Relaxed structures from a DFT study of these cases:
- (1,3-cyclohexadiene)(p-cymene)ruthenium adsorbed on a full inhibitor layer of bis(dimethylamino)dimethylsilane (bound by SiMe2(NMe2)2 + H* → SiC4H12N* + C2H7N; 2.1 per nm²) on amorphous SiO2 with 4.1 OH per nm²
- the reaction O-H* + Ru(cymene)(chd) → O-Ru(cymene)(chd·H)* (Ru(cymene)(chd) = (1,3-cyclohexadiene)(p-cymene)ruthenium) at a full inhibitor layer of bis(dimethylamino)dimethylsilane (bound by SiMe2(NMe2)2 + H* → SiC4H12N* + C2H7N; 2.1 per nm²) on amorphous SiO2 with 4.1 OH per nm²
- the reaction O-H* + Ru(cymene)(chd) → O-Ru(chd)(cymene·H)* (Ru(cymene)(chd) = (1,3-cyclohexadiene)(p-cymene)ruthenium) at a full inhibitor layer of bis(dimethylamino)dimethylsilane (bound by SiMe2(NMe2)2 + H* → SiC4H12N* + C2H7N; 2.1 per nm²) on amorphous SiO2 with 4.1 OH per nm²
- the reaction [C4H12NSi]* + Ru(cymene)(chd) → [C4H12NSi]Ru(cymene)* + chd (Ru(cymene)(chd) = (1,3-cyclohexadiene)(p-cymene)ruthenium) at a full inhibitor layer of bis(dimethylamino)dimethylsilane (bound by SiMe2(NMe2)2 + H* → SiC4H12N* + C2H7N; 2.1 per nm²) on amorphous SiO2 with 4.1 OH per nm²
- (1,3-cyclohexadiene)(p-cymene)ruthenium adsorbed on a full inhibitor layer of bis(dimethylamino)dimethylsilane (bound by SiMe2(NMe2)2 + H* → SiC4H12N* + C2H7N; 2.1 per nm²), less one molecule per cell, on amorphous SiO2 with 4.1 OH per nm²
- the reaction O-H* + Ru(cymene)(chd) → O-Ru(cymene)(chd·H)* (Ru(cymene)(chd) = (1,3-cyclohexadiene)(p-cymene)ruthenium) at a full inhibitor layer of bis(dimethylamino)dimethylsilane (bound by SiMe2(NMe2)2 + H* → SiC4H12N* + C2H7N; 2.1 per nm²), less one molecule per cell, on amorphous SiO2 with 4.1 OH per nm²
- the reaction O-H* + Ru(cymene)(chd) → O-Ru(chd)(cymene·H)* (Ru(cymene)(chd) = (1,3-cyclohexadiene)(p-cymene)ruthenium) at a full inhibitor layer of bis(dimethylamino)dimethylsilane (bound by SiMe2(NMe2)2 + H* → SiC4H12N* + C2H7N; 2.1 per nm²), less one molecule per cell, on amorphous SiO2 with 4.1 OH per nm²
- the reaction [C4H12NSi]* + Ru(cymene)(chd) → [C4H12NSi]Ru(cymene)* + chd (Ru(cymene)(chd) = (1,3-cyclohexadiene)(p-cymene)ruthenium) at a full inhibitor layer of bis(dimethylamino)dimethylsilane (bound by SiMe2(NMe2)2 + H* → SiC4H12N* + C2H7N; 2.1 per nm²), less one molecule per cell, on amorphous SiO2 with 4.1 OH per nm²

They can include metastable forms and reference structures, such as a clean host or a free molecule. Learned potentials proposed many of the starting structures, and made any amorphous part.

A slab (C28H67N3O60RuSi32), relaxed in r2SCAN+rVV10 with the first 34 atoms held:
191
Lattice="12.0481 0 0 -0.1842 12.0409 0 0 0 32.5" pbc="T T F"
H 6.495 8.504 6
H 1.397 2.37 6.221
H 5.891 4.253 6.189
H 11.44 11.547 6.236
O 0.269 11.591 6.618
O 0.771 2.226 6.933
O 8.161 3.645 7.092
H 10.633 4.226 7.212
Si 6.606 3.958 7.436
Si 6.571 8.685 7.449
Si 0.771 0.764 7.654
O 7.192 10.182 7.744
H 2.94 4.14 7.884
Si 9.444 3.98 8.027
O 5.941 2.668 8.148
O 7.549 7.546 8.092
O 5.076 8.57 8.086
O 2.237 0.405 8.21
O 6.488 5.182 8.481
O 9.145 0.083 8.704
O 11.695 0.874 8.784
O 9.067 5.368 8.81
O 3.884 10.753 8.875
O 9.703 2.679 8.951
Si 7.654 6.183 8.968
Si 7.948 10.878 9.001
Si 3.326 0.06 9.347
Si 10.2 1.178 9.301
Si 4.285 9.267 9.312
O 8.806 9.659 9.647
O 2.968 8.441 9.835
O 6.863 11.426 10.101
O 5.329 9.28 10.562
O 2.308 11.819 10.685
Si 3.008 4.297 9.335
O 3.008 5.892 9.472
O 4.471 1.164 9.66
Si 5.363 2.516 9.666
O 4.379 3.745 9.989
O 1.8 3.606 10.17
O 7.308 6.462 10.516
Si 2.851 7.026 10.579
O 6.532 2.631 10.796
O 10.346 1.083 10.903
Si 9.188 9.47 11.214
O 1.41 6.811 11.292
O 10.684 9.987 11.445
O 11.727 3.252 11.569
O 4.134 7.042 11.582
Si 1.291 3.316 11.684
O 9.007 7.962 11.749
Si 7.095 11.494 11.706
O 9.052 3.157 11.768
Si 10.455 2.334 11.942
Si 4.982 8.401 11.921
O 7.954 0.863 12.036
Si 7.611 2.438 11.994
Si 7.677 7.059 11.964
Si 2 0.295 12.131
O 8.157 10.35 12.102
O 1.973 1.93 12.229
O 0.304 11.838 12.316
O 6.413 7.938 12.523
O 1.647 4.59 12.661
Si 1.129 6.139 12.744
Si 11.431 10.597 12.737
O 5.843 11.348 12.72
O 4.01 9.257 12.884
O 7.992 5.891 13.014
H 5.123 5.599 13.287
O 11.642 6.21 13.284
O 0.306 9.38 13.266
O 2.719 11.602 13.263
O 10.753 1.781 13.427
O 7.103 2.789 13.494
O 1.893 7.162 13.769
O 10.331 11.188 13.784
H 4.966 4.023 14.049
Si 3.363 10.281 13.963
C 4.791 5.091 14.192
H 3.715 5.254 14.276
Si 1.127 8.5 14.347
H 7.906 10.291 14.355
Si 5.927 11.342 14.377
Si 10.273 0.63 14.456
O 9.348 4.173 14.52
Si 8.556 5.595 14.504
O 8.718 0.931 14.754
Si 7.402 1.885 14.84
Si 11.24 6.552 14.847
O 6.192 0.811 14.925
O 9.635 6.758 14.92
O 2.293 9.472 14.89
O 7.102 10.355 14.881
O 4.534 10.763 14.949
H 10.181 4.142 15.009
H 5.904 8.148 15.229
O -0.01 7.897 15.347
O 7.323 5.522 15.537
Si 5.654 5.733 15.696
O 11.105 0.666 15.828
O 11.696 5.301 15.754
H 10.18 9.577 15.93
H 3.894 3.464 16.015
C 5.417 7.545 15.997
H 4.352 7.798 16.006
H 7.454 3.727 16.103
H 1.658 0.717 16.196
O 7.391 2.763 16.184
H 1.369 3.053 16.489
H 8.86 10.494 16.671
H 2.612 11.483 16.664
H 2.53 5.851 16.787
C 9.894 10.164 16.803
C 4.387 3.572 16.981
N 5.143 4.807 17.041
H 5.84 7.854 16.958
C 1.703 12.016 16.962
H 5.023 2.692 17.138
H 11.818 2.651 17.08
N 0.606 11.074 17.099
Si 11.017 11.615 17.085
C 0.651 3.259 17.287
Si 0.261 5.063 17.303
H 5.371 0.04 17.442
C 1.779 6.1 17.542
H 1.576 7.17 17.478
H 1.867 9.479 17.595
H 9.901 9.498 17.67
H 3.61 3.57 17.757
H 9.849 3.914 17.819
H 6.722 11.292 17.823
H 2.115 0.508 17.9
H 6.756 1.015 17.903
H 9.07 5.506 17.898
H 0.157 9.218 17.972
H 4.793 9.907 17.966
C 0.955 9.962 17.967
C 6.242 0.073 18.102
H 1.086 2.924 18.23
C 5.757 5.021 18.333
C 9.808 4.85 18.384
H 6.226 6.005 18.381
H 7.872 7.795 18.398
H 9.628 0.853 18.491
N 11.12 5.47 18.461
H 2.23 5.898 18.518
C 10.644 0.465 18.624
H 6.523 4.261 18.558
H 3.962 7.693 18.715
H 10.489 7.473 18.806
H 11.29 1.302 18.897
C 4.671 9.72 19.026
H 1.152 10.269 19.007
H 5.006 4.977 19.134
H 8.225 10.19 19.126
C 11.121 6.688 19.247
H 3.924 1.005 19.273
H 9.43 4.616 19.386
H 0.086 7.08 19.351
C 7.893 8.09 19.444
C 4.212 8.447 19.454
H 10.436 11.812 19.469
C 5.64 12.039 19.564
H 5.261 2.092 19.66
C 4.824 1.116 19.883
C 8.15 9.429 19.897
C 5.066 10.698 19.968
H 6.713 0.152 20.188
H 7.247 6.172 20.313
H 10.728 6.494 20.253
Ru 6.164 8.814 20.444
C 7.552 7.195 20.499
H 3.71 6.052 20.586
C 4.032 8.16 20.834
H 10.1 9.505 20.814
H 4.525 1.105 20.933
C 9.047 9.656 21.098
C 3.47 6.849 21.291
H 2.379 6.902 21.373
C 4.944 10.401 21.356
H 8.965 10.701 21.413
C 7.518 7.807 21.794
C 4.428 9.147 21.768
H 5.256 11.129 22.093
C 8.649 8.713 22.24
H 3.863 6.57 22.269
H 7.077 7.209 22.589
H 9.506 8.111 22.57
H 4.378 8.916 22.826
H 8.324 9.285 23.113

A slab (C28H67N3O60RuSi32), relaxed in r2SCAN+rVV10 with the first 34 atoms held:
191
Lattice="12.0481 0 0 -0.1842 12.0409 0 0 0 32.5" pbc="T T F"
H 6.495 8.504 6
H 1.397 2.37 6.221
H 5.891 4.253 6.189
H 11.44 11.547 6.236
O 0.269 11.591 6.618
O 0.771 2.226 6.933
O 8.161 3.645 7.092
H 10.633 4.226 7.212
Si 6.606 3.958 7.436
Si 6.571 8.685 7.449
Si 0.771 0.764 7.654
O 7.192 10.182 7.744
H 2.94 4.14 7.884
Si 9.444 3.98 8.027
O 5.941 2.668 8.148
O 7.549 7.546 8.092
O 5.076 8.57 8.086
O 2.237 0.405 8.21
O 6.488 5.182 8.481
O 9.145 0.083 8.704
O 11.695 0.874 8.784
O 9.067 5.368 8.81
O 3.884 10.753 8.875
O 9.703 2.679 8.951
Si 7.654 6.183 8.968
Si 7.948 10.878 9.001
Si 3.326 0.06 9.347
Si 10.2 1.178 9.301
Si 4.285 9.267 9.312
O 8.806 9.659 9.647
O 2.968 8.441 9.835
O 6.863 11.426 10.101
O 5.329 9.28 10.562
O 2.308 11.819 10.685
Si 3.019 4.302 9.335
O 3.008 5.896 9.481
O 4.473 1.165 9.662
Si 5.368 2.514 9.665
O 4.392 3.749 9.989
O 1.814 3.601 10.164
O 7.313 6.462 10.52
Si 2.845 7.028 10.592
O 6.557 2.624 10.782
O 10.345 1.08 10.899
Si 9.194 9.476 11.217
O 1.407 6.802 11.313
O 11.743 3.257 11.545
O 10.673 10.022 11.474
O 4.13 7.039 11.595
Si 1.313 3.319 11.681
O 9.012 7.966 11.738
Si 7.1 11.49 11.706
O 9.07 3.159 11.848
Si 10.492 2.321 11.926
Si 4.972 8.404 11.919
O 7.983 0.855 12.022
Si 7.605 2.417 12.001
Si 7.662 7.089 11.963
Si 2.008 0.297 12.137
O 8.155 10.345 12.106
O 1.983 1.932 12.223
O 0.31 11.85 12.334
O 6.412 7.981 12.515
O 1.684 4.583 12.66
O 5.862 11.367 12.737
Si 1.151 6.128 12.775
Si 11.428 10.619 12.774
O 3.996 9.277 12.857
O 7.943 5.957 13.057
O 0.304 9.39 13.267
O 2.74 11.619 13.265
O 10.776 1.803 13.414
O 11.685 6.141 13.369
O 7.066 2.756 13.486
H 9.349 3.905 13.59
O 1.912 7.176 13.772
O 10.343 11.228 13.835
Si 3.373 10.287 13.957
Si 1.132 8.511 14.349
H 7.939 10.272 14.344
Si 5.958 11.318 14.393
Si 10.299 0.69 14.484
O 9.31 4.254 14.49
Si 8.559 5.691 14.533
O 8.747 1.018 14.789
Si 7.379 1.903 14.868
Si 11.257 6.551 14.917
O 9.663 6.834 14.905
O 2.302 9.484 14.877
O 7.139 10.328 14.878
O 4.561 10.73 14.943
O 6.229 0.768 14.988
H 5.541 7.942 15.115
H 4.515 6.511 15.246
O 0.005 7.921 15.353
H 2.232 3.804 15.586
O 7.425 5.629 15.664
O 11.18 0.802 15.81
C 5.103 7.23 15.82
H 1.822 0.625 15.976
H 0.879 2.749 16.026
O 11.641 5.403 15.953
H 7.373 3.79 16.076
O 7.27 2.83 16.169
C 1.589 3.485 16.412
H 4.428 7.792 16.471
H 10.09 9.77 16.512
H 2.677 11.333 16.488
H 2.377 6.654 16.733
Si 6.49 6.466 16.785
H 7.78 8.535 16.828
C 1.825 11.95 16.777
H 4.246 4.744 16.853
H 8.877 10.993 16.9
N 0.654 11.108 16.987
H 2.223 2.987 17.15
Si 0.644 4.91 17.124
C 9.848 10.586 17.198
Si 11.176 11.889 17.158
H 1.733 9.359 17.389
H 5.481 11.862 17.489
H 5.156 3.409 17.581
H 9.849 4.818 17.604
C 1.767 6.325 17.579
C 7.57 7.754 17.564
H 2.312 0.464 17.675
C 4.82 4.445 17.729
C 0.94 9.967 17.839
N 5.937 5.344 17.947
H 1.172 7.174 17.919
H 8.529 7.355 17.902
H 0.057 9.333 17.933
H 3.806 10.123 18.06
H 9.718 10.157 18.195
H 7.307 1.49 18.316
H 2.451 6.051 18.385
H 7.073 8.232 18.413
H 10.437 1.686 18.536
N 11.724 4.449 18.464
C 5.514 11.386 18.463
C 11.302 1.023 18.594
H 0.144 1.657 18.589
H 4.145 4.457 18.596
C 10.307 4.703 18.588
H 8.594 0.357 18.725
H 1.277 10.25 18.848
C 4.555 10.399 18.792
H 3.258 2.033 18.948
H 7.132 3.961 19.013
C 7.672 0.814 19.09
H 9.809 3.865 19.092
C 6.716 4.973 19.111
H 10.094 5.609 19.179
H 7.541 5.669 19.266
H 4.768 7.107 19.434
C 6.48 11.799 19.415
H 2.827 8.653 19.547
H 11.271 0.496 19.552
H 1.378 3.935 19.592
C 0.327 4.205 19.735
H 1.828 0.109 19.768
C 3.344 1.618 19.947
H 7.926 1.399 19.976
H 6.089 4.992 20.012
C 4.539 9.766 20.071
H 11.9 3.367 20.259
Ru 4.443 12.015 20.323
H 0.291 5.081 20.4
C 4.264 7.309 20.383
C 3.548 8.663 20.371
C 2.531 0.557 20.466
H 5.139 2.743 20.536
H 3.551 6.501 20.568
C 6.435 11.2 20.7
C 4.387 2.019 20.833
C 5.492 10.18 21.022
H 5.014 7.28 21.179
H 7.118 11.55 21.467
C 2.781 8.884 21.671
H 2.281 9.853 21.661
H 2.035 8.098 21.809
C 2.022 0.674 21.892
H 1.277 1.481 21.947
C 4.444 1.261 22.048
H 5.49 9.754 22.017
H 1.315 11.801 22.181
H 3.449 8.859 22.535
H 5.341 1.394 22.651
C 3.192 0.953 22.841
H 3.386 0.08 23.471
H 2.959 1.78 23.526

A slab (C12H45N3O60Si32), relaxed in r2SCAN+rVV10 with the first 34 atoms held:
152
Lattice="12.0481 0 0 -0.1842 12.0409 0 0 0 27.5" pbc="T T F"
H 6.495 8.504 6
H 1.397 2.37 6.221
H 5.891 4.253 6.189
H 11.44 11.547 6.235
O 0.269 11.591 6.618
O 0.771 2.226 6.933
O 8.161 3.645 7.092
H 10.633 4.226 7.212
Si 6.606 3.958 7.436
Si 6.571 8.685 7.449
Si 0.771 0.764 7.654
O 7.192 10.182 7.743
H 2.94 4.14 7.884
Si 9.444 3.98 8.027
O 5.941 2.668 8.148
O 7.549 7.546 8.092
O 5.076 8.57 8.086
O 2.237 0.405 8.21
O 6.488 5.182 8.481
O 9.145 0.083 8.704
O 11.695 0.874 8.784
O 9.067 5.368 8.81
O 3.884 10.753 8.875
O 9.703 2.679 8.951
Si 7.654 6.183 8.968
Si 7.948 10.878 9
Si 3.326 0.06 9.347
Si 10.2 1.178 9.301
Si 4.285 9.267 9.312
O 8.806 9.659 9.647
O 2.968 8.441 9.835
O 6.863 11.426 10.101
O 5.329 9.28 10.562
O 2.308 11.819 10.685
Si 3.01 4.297 9.333
O 3.02 5.893 9.465
O 4.472 1.163 9.659
Si 5.363 2.515 9.665
O 4.377 3.742 9.99
O 1.797 3.615 10.169
O 7.309 6.462 10.517
Si 2.858 7.024 10.574
O 6.532 2.628 10.795
O 10.344 1.087 10.904
Si 9.182 9.472 11.217
O 1.415 6.808 11.281
O 10.671 10.002 11.457
O 11.724 3.257 11.567
O 4.137 7.035 11.585
Si 1.288 3.321 11.682
Si 7.091 11.499 11.705
O 9.046 3.16 11.772
O 9.002 7.964 11.753
Si 10.451 2.339 11.94
Si 4.979 8.399 11.919
O 7.954 0.865 12.039
Si 7.605 2.439 11.998
Si 7.671 7.059 11.966
Si 1.997 0.299 12.129
O 8.149 10.35 12.105
O 1.972 1.935 12.224
O 0.298 11.85 12.314
O 6.41 7.942 12.524
O 1.644 4.593 12.661
Si 1.13 6.143 12.733
Si 11.425 10.612 12.747
O 5.837 11.356 12.717
O 4 9.257 12.873
O 7.976 5.893 13.023
O 11.636 6.23 13.251
O 0.308 9.393 13.256
O 2.716 11.605 13.26
O 10.751 1.79 13.426
O 7.082 2.789 13.493
H 4.933 5.525 13.552
O 1.888 7.167 13.761
O 10.336 11.201 13.811
Si 3.361 10.282 13.955
Si 1.124 8.508 14.336
H 7.895 10.28 14.3
H 4.915 3.975 14.383
Si 5.927 11.343 14.374
Si 10.264 0.651 14.464
O 9.324 4.173 14.532
C 4.71 5.04 14.505
Si 8.549 5.605 14.51
H 3.64 5.166 14.685
O 8.712 0.962 14.762
Si 7.379 1.894 14.847
Si 11.244 6.562 14.818
O 6.185 0.804 14.938
O 9.641 6.76 14.909
O 2.291 9.475 14.882
O 7.121 10.373 14.866
O 4.536 10.754 14.938
H 10.177 4.144 14.985
H 5.89 8.145 15.107
O -0.022 7.911 15.328
O 7.34 5.556 15.566
O 11.724 5.305 15.701
O 11.094 0.716 15.838
Si 5.701 5.807 15.87
C 5.473 7.639 15.979
H 4.409 7.885 16.038
H 1.679 0.702 16.115
H 7.466 3.725 16.125
O 7.323 2.771 16.189
H 10.129 9.59 16.206
H 1.719 3.26 16.313
H 4.165 3.487 16.559
H 2.608 11.448 16.581
H 0.162 2.579 16.747
H 8.836 10.667 16.747
H 2.483 6.061 16.908
H 5.962 8.076 16.853
C 1.723 12.01 16.889
C 9.839 10.302 16.981
C 0.933 3.277 17.073
N 0.603 11.101 17.071
Si 11.04 11.712 17.126
Si 0.296 5.001 17.232
N 5.328 5.045 17.353
C 4.6 3.802 17.506
H 10.109 3.423 17.621
C 1.659 6.2 17.614
H 1.34 7.24 17.552
H 1.825 9.478 17.564
H 9.089 4.873 17.682
H 2.172 0.514 17.809
H 5.254 2.993 17.855
H 9.766 9.758 17.926
H 1.363 2.909 18.006
H 0.124 9.285 18.01
C 0.946 10.002 17.954
H 3.784 3.921 18.232
C 9.888 4.321 18.201
N 11.079 5.137 18.379
H 6.519 6.395 18.441
H 10.07 7.003 18.539
H 9.797 1.021 18.629
C 5.946 5.478 18.59
H 2.061 6.023 18.614
C 10.827 0.653 18.659
H 11.485 1.512 18.796
H 6.633 4.714 18.982
H 1.189 10.332 18.977
C 10.789 6.37 19.084
H 9.489 3.998 19.169
H 11.7 6.948 19.244
H 5.192 5.673 19.364
H 10.922 0.017 19.543
H 10.355 6.153 20.067

A slab (C28H67N3O60RuSi32), relaxed in r2SCAN+rVV10 with the first 34 atoms held:
191
Lattice="12.0481 0 0 -0.1842 12.0409 0 0 0 32.5" pbc="T T F"
H 6.495 8.504 6
H 1.397 2.37 6.221
H 5.891 4.253 6.189
H 11.44 11.547 6.236
O 0.269 11.591 6.618
O 0.771 2.226 6.933
O 8.161 3.645 7.092
H 10.633 4.226 7.212
Si 6.606 3.958 7.436
Si 6.571 8.685 7.449
Si 0.771 0.764 7.654
O 7.192 10.182 7.744
H 2.94 4.14 7.884
Si 9.444 3.98 8.027
O 5.941 2.668 8.148
O 7.549 7.546 8.092
O 5.076 8.57 8.086
O 2.237 0.405 8.21
O 6.488 5.182 8.481
O 9.145 0.083 8.704
O 11.695 0.874 8.784
O 9.067 5.368 8.81
O 3.884 10.753 8.875
O 9.703 2.679 8.951
Si 7.654 6.183 8.968
Si 7.948 10.878 9.001
Si 3.326 0.06 9.347
Si 10.2 1.178 9.301
Si 4.285 9.267 9.312
O 8.806 9.659 9.647
O 2.968 8.441 9.835
O 6.863 11.426 10.101
O 5.329 9.28 10.562
O 2.308 11.819 10.685
Si 2.988 4.288 9.331
O 2.966 5.883 9.489
O 4.478 1.162 9.662
Si 5.369 2.519 9.686
O 4.357 3.737 9.99
O 1.752 3.58 10.121
O 7.343 6.444 10.531
Si 2.825 7.027 10.588
O 10.346 1.115 10.907
O 6.505 2.641 10.867
Si 9.18 9.487 11.219
O 1.387 6.798 11.324
O 10.647 10.074 11.456
O 4.122 7.025 11.585
O 11.734 3.247 11.667
Si 1.303 3.308 11.657
Si 7.093 11.506 11.696
O 9.023 7.978 11.752
O 9.03 3.164 11.866
Si 4.969 8.392 11.899
O 7.961 0.863 12.029
Si 10.435 2.329 11.99
Si 7.686 7.075 11.975
Si 2.003 0.318 12.119
Si 7.584 2.43 12.09
O 8.143 10.355 12.117
O 2.015 1.944 12.195
O 0.302 11.886 12.316
O 6.418 7.975 12.478
O 1.788 4.569 12.594
Si 11.458 10.623 12.734
O 5.818 11.359 12.679
Si 1.209 6.081 12.782
O 3.951 9.298 12.768
O 7.982 5.975 13.102
O 0.375 9.372 13.095
O 2.748 11.651 13.235
O 10.679 1.732 13.47
O 11.807 5.96 13.514
O 7.093 2.686 13.616
O 1.961 7.175 13.738
Si 3.355 10.298 13.882
O 10.456 11.151 13.916
H 4.569 6.986 14.214
Si 1.16 8.52 14.222
H 7.838 10.182 14.198
Si 5.906 11.293 14.321
H 5.144 4.734 14.406
Si 10.234 0.591 14.528
H 1.634 3.072 14.461
Si 8.446 5.855 14.662
H 5.553 8.384 14.714
O 8.654 0.768 14.753
O 2.266 9.53 14.805
O 7.079 10.274 14.787
O 9.763 6.796 14.886
O 4.525 10.7 14.901
O 6.13 0.717 14.964
H 3.42 1.455 14.969
Si 7.371 1.774 14.99
O 8.901 4.349 14.987
Si 11.342 6.554 14.979
H 3.58 4.333 15.14
C 4.899 7.589 15.06
H 0.051 2.918 15.238
O 0.011 8.007 15.232
C 4.668 4.33 15.302
C 1.122 2.773 15.375
H 4.99 3.288 15.398
H 4.017 8.031 15.514
H 8.352 3.841 15.632
N 1.443 1.386 15.685
O 7.329 6.406 15.661
C 2.867 1.227 15.886
O 10.923 0.762 15.979
H 0.002 10.164 16.115
H 3.105 0.2 16.164
H 1.461 3.458 16.166
O 11.825 5.674 16.255
Si 5.817 6.594 16.291
O 7.442 2.557 16.372
H 2.787 6.297 16.433
N 5.04 5.083 16.486
Si 0.339 0.531 16.693
H 3.254 1.905 16.665
H 6.876 11.254 16.698
H 9.672 3.033 16.758
H 2.146 7.898 16.842
H 1.565 10.512 16.856
C 0.505 10.762 16.872
H 4.922 0.398 17.195
H 9.56 5.427 17.219
C 2.252 6.871 17.193
H 10.091 7.47 17.194
H 9.083 10.591 17.274
H 7.283 4.595 17.429
Si 0.611 6.115 17.627
H 3.563 4.25 17.728
C 4.649 4.429 17.703
C 6.695 11.659 17.68
C 9.916 3.377 17.757
H 11.006 3.426 17.771
H 5.153 3.457 17.812
H 5.299 8.433 17.829
H 0.112 10.443 17.841
C 5.966 7.568 17.883
C 5.655 0.292 17.982
C 9.349 4.759 18.047
H 6.988 7.945 17.979
H 10.666 8.94 17.968
H 2.897 6.893 18.077
C 10.49 7.872 18.122
H 1.412 3.809 18.223
C 7.857 4.745 18.343
C 8.917 10.692 18.347
C 0.42 1.129 18.459
Ru 7.433 1.677 18.483
N 11.691 7.203 18.537
H 4.902 5.037 18.572
C 7.699 11.49 18.634
H 1.477 1.034 18.722
H 3.493 1.548 18.739
H 0.134 2.156 18.654
C 0.983 4.664 18.745
H 7.561 5.718 18.744
C 9.448 2.396 18.795
H 5.725 7.02 18.795
H 8.79 9.694 18.768
H 9.807 11.131 18.802
H 9.869 5.165 18.924
H 9.703 7.761 18.885
H 11.925 0.473 19.143
H 10.122 1.589 19.054
C 5.395 0.813 19.252
H 0.104 4.333 19.3
C 7.524 3.691 19.361
H 1.732 4.989 19.474
H 3.023 11.288 19.595
C 4.022 1.275 19.657
H 0.397 8.805 19.702
C 8.562 2.84 19.818
C 0.162 7.732 19.778
C 7.7 0.113 19.876
H 6.717 3.907 20.056
H 1.079 7.218 20.074
C 6.487 0.807 20.168
H 4.548 3.318 20.184
C 3.312 0.074 20.301
H 8.5 0.101 20.609
C 3.994 2.475 20.596
H 11.484 7.612 20.595
H 2.319 0.356 20.654
H 8.569 2.421 20.819
H 2.96 2.79 20.751
H 6.387 1.303 21.127
H 3.703 11.756 21.159
H 4.41 2.232 21.577

A slab (C28H67N3O60RuSi32), relaxed in r2SCAN+rVV10 with the first 34 atoms held:
191
Lattice="12.0481 0 0 -0.1842 12.0409 0 0 0 32.5" pbc="T T F"
H 6.495 8.504 6
H 1.397 2.37 6.221
H 5.891 4.253 6.189
H 11.44 11.547 6.236
O 0.269 11.591 6.618
O 0.771 2.226 6.933
O 8.161 3.645 7.092
H 10.633 4.226 7.212
Si 6.606 3.958 7.436
Si 6.571 8.685 7.449
Si 0.771 0.764 7.654
O 7.192 10.182 7.744
H 2.94 4.14 7.884
Si 9.444 3.98 8.027
O 5.941 2.668 8.148
O 7.549 7.546 8.092
O 5.076 8.57 8.086
O 2.237 0.405 8.21
O 6.488 5.182 8.481
O 9.145 0.083 8.704
O 11.695 0.874 8.784
O 9.067 5.368 8.81
O 3.884 10.753 8.875
O 9.703 2.679 8.951
Si 7.654 6.183 8.968
Si 7.948 10.878 9.001
Si 3.326 0.06 9.347
Si 10.2 1.178 9.301
Si 4.285 9.267 9.312
O 8.806 9.659 9.647
O 2.968 8.441 9.835
O 6.863 11.426 10.101
O 5.329 9.28 10.562
O 2.308 11.819 10.685
Si 2.988 4.289 9.331
O 2.968 5.883 9.489
O 4.478 1.162 9.662
Si 5.369 2.519 9.686
O 4.356 3.737 9.99
O 1.751 3.583 10.12
O 7.344 6.444 10.532
Si 2.825 7.027 10.589
O 10.346 1.115 10.907
O 6.504 2.642 10.867
Si 9.181 9.488 11.219
O 1.386 6.798 11.323
O 10.648 10.073 11.454
O 4.122 7.026 11.585
O 11.732 3.248 11.665
Si 1.301 3.31 11.656
Si 7.094 11.507 11.696
O 9.023 7.979 11.751
O 9.029 3.165 11.864
Si 4.968 8.394 11.9
O 7.961 0.864 12.029
Si 10.434 2.33 11.989
Si 7.685 7.077 11.975
Si 2.002 0.319 12.118
Si 7.584 2.431 12.089
O 8.144 10.356 12.116
O 2.013 1.945 12.192
O 0.301 11.886 12.316
O 6.417 7.976 12.477
O 1.785 4.57 12.594
Si 11.457 10.623 12.734
O 5.819 11.358 12.68
Si 1.207 6.082 12.782
O 3.95 9.302 12.766
O 7.981 5.979 13.105
O 0.373 9.372 13.097
O 2.747 11.654 13.236
O 10.679 1.733 13.469
O 11.804 5.963 13.513
O 7.094 2.687 13.616
O 1.961 7.177 13.737
Si 3.354 10.301 13.882
O 10.454 11.152 13.914
H 4.567 6.999 14.208
Si 1.159 8.521 14.223
H 7.838 10.18 14.203
Si 5.906 11.293 14.321
H 1.636 3.042 14.442
H 5.126 4.749 14.372
Si 10.234 0.592 14.527
Si 8.445 5.859 14.665
H 5.556 8.389 14.717
O 8.655 0.77 14.754
O 2.265 9.532 14.804
O 7.078 10.273 14.789
O 9.762 6.8 14.89
O 4.524 10.703 14.901
O 6.13 0.719 14.962
H 3.423 1.433 14.981
Si 7.371 1.776 14.99
O 8.899 4.353 14.989
Si 11.341 6.554 14.98
H 3.567 4.337 15.108
C 4.899 7.596 15.057
H 0.06 2.913 15.238
O 0.012 8.007 15.234
H 4.978 3.291 15.346
C 4.656 4.334 15.265
C 1.131 2.763 15.367
H 4.018 8.039 15.513
H 8.35 3.844 15.633
N 1.448 1.38 15.7
O 7.327 6.41 15.665
C 2.871 1.218 15.9
O 10.926 0.761 15.976
H 1.483 3.46 16.14
H -0.012 10.156 16.122
H 3.104 0.192 16.189
O 11.825 5.671 16.252
Si 5.808 6.587 16.283
O 7.439 2.561 16.37
H 2.785 6.308 16.43
N 5.032 5.074 16.456
Si 0.338 0.524 16.697
H 3.261 1.902 16.672
H 6.865 11.261 16.694
H 9.676 3.027 16.756
H 1.561 10.502 16.84
H 2.135 7.902 16.853
C 0.502 10.754 16.871
H 4.917 0.411 17.195
H 9.569 5.423 17.218
C 2.247 6.872 17.195
H 10.103 7.491 17.209
H 9.091 10.619 17.266
H 7.288 4.599 17.429
Si 0.612 6.103 17.626
H 3.559 4.226 17.691
C 4.643 4.407 17.667
C 6.689 11.664 17.677
H 5.15 3.436 17.767
C 9.921 3.371 17.756
H 11.011 3.415 17.772
H 0.123 10.436 17.845
C 5.933 7.542 17.887
H 6.919 8.012 17.944
H 5.188 8.343 17.88
C 5.65 0.3 17.982
C 9.356 4.754 18.045
H 10.691 8.935 18.022
H 2.891 6.89 18.079
C 10.501 7.866 18.149
H 1.394 3.782 18.183
C 7.864 4.745 18.341
C 8.904 10.682 18.338
C 0.407 1.1 18.472
Ru 7.432 1.677 18.48
H 4.895 5.01 18.541
N 11.689 7.17 18.557
C 7.691 11.487 18.629
H 1.455 0.958 18.75
H 0.155 2.133 18.68
C 0.996 4.639 18.725
H 7.575 5.719 18.745
H 8.756 9.67 18.718
H 3.481 1.539 18.753
C 9.448 2.392 18.793
H 5.789 6.962 18.798
H 9.79 11.091 18.828
H 9.876 5.158 18.923
H 9.708 7.748 18.905
H 11.877 0.452 19.135
H 10.119 1.581 19.051
C 5.393 0.818 19.254
H 0.127 4.32 19.302
C 7.528 3.69 19.358
H 1.771 4.944 19.434
C 4.025 1.287 19.667
H 3.033 11.296 19.668
C 8.563 2.838 19.816
C 0.161 7.667 19.811
H 0.428 8.734 19.753
C 7.695 0.106 19.873
H 4.549 3.343 20.137
H 6.721 3.908 20.053
H 1.058 7.122 20.111
C 6.486 0.804 20.168
C 3.326 0.101 20.35
H 8.497 0.091 20.604
C 4.009 2.507 20.581
H 11.47 7.556 20.617
H 2.336 0.389 20.705
H 8.569 2.417 20.816
H 2.977 2.82 20.752
H 6.391 1.297 21.129
H 3.727 11.808 21.211
H 4.449 2.288 21.557
